Tl2MoO6 (P-31m)

Tl2MoO6 was derived from In2MoO6 (P-31m; itself a randomly generated crystal) by replacing In by Tl.

PBEsol: plane-wave DFT (VASP), gave the structure
HSE06@PBE: hybrid DFT (GPAW), at the PBEsol geometry
PET-OMat-S: machine-learned potential, relaxed for itself
r2SCAN: meta-GGA DFT (GPAW), at the PBEsol geometry

Computing times, on virtual CPUs of a shared server
Method | k-points | One run
PBEsol (VASP) | 5×5×6 | not given
r2SCAN (GPAW) | 5×5×6 | 3.6 min on 4 CPUs
HSE06@PBE (GPAW) | 3×3×3 | 2.7 min on 2 CPUs
PET-OMat-S | n/a | under 1 s on 1 CPU
One run is the wall time to compute the 9-atom cell from scratch, at fixed geometry with those k-points, plus any analysis of its bands, orbitals and charges, which differs between methods.

A machine-learned potential finds that this structure, once disturbed, distorts and gains at least 23 meV per atom. Spin-orbit coupling is left out of the properties listed below, though the crystal holds Tl. In PBEsol, the valence edge lies off the points of symmetry and was only roughly located, which at times puts the hole mass 10% or more off.

data_Tl2MoO6
_symmetry_space_group_name_H-M 'P-31m'
_symmetry_Int_Tables_number 162
_cell_length_a 5.433
_cell_length_b 5.433
_cell_length_c 4.496
_cell_angle_alpha 90
_cell_angle_beta 90
_cell_angle_gamma 120
loop_
_atom_site_label
_atom_site_fract_x
_atom_site_fract_y
_atom_site_fract_z
O1 0 0.2954 0.2353
Mo1 0 0 0
Tl1 0.3333 0.6667 0.5

Tl has 6 O at 2.26 Å; Mo has 6 O at 1.92 Å.

At 0 K, PBEsol finds no imaginary vibration at the zone centre, though PET-OMat-S finds it unstable, with imaginary vibration in a supercell of 72 atoms (down to 185i cm⁻¹).

Property | Method and value
Band gap (eV) | PBEsol gives 1.02, HSE06@PBE gives 2.47, r2SCAN gives 1.35
Formation energy (eV/atom) | PBEsol gives −1.183
Volume per atom (Å³) | PBEsol gives 12.77, PET-OMat-S gives 13.25
Bulk modulus (GPa) | PBEsol gives 163, PET-OMat-S gives 145
Harmonic-mean electron mass (m_e) | PBEsol gives 0.392
Harmonic-mean hole mass (m_e) | PBEsol gives 1.26

In PBEsol the gap is indirect; the valence edge is mainly O p; the conduction edge is mainly Mo d, Tl s and O p.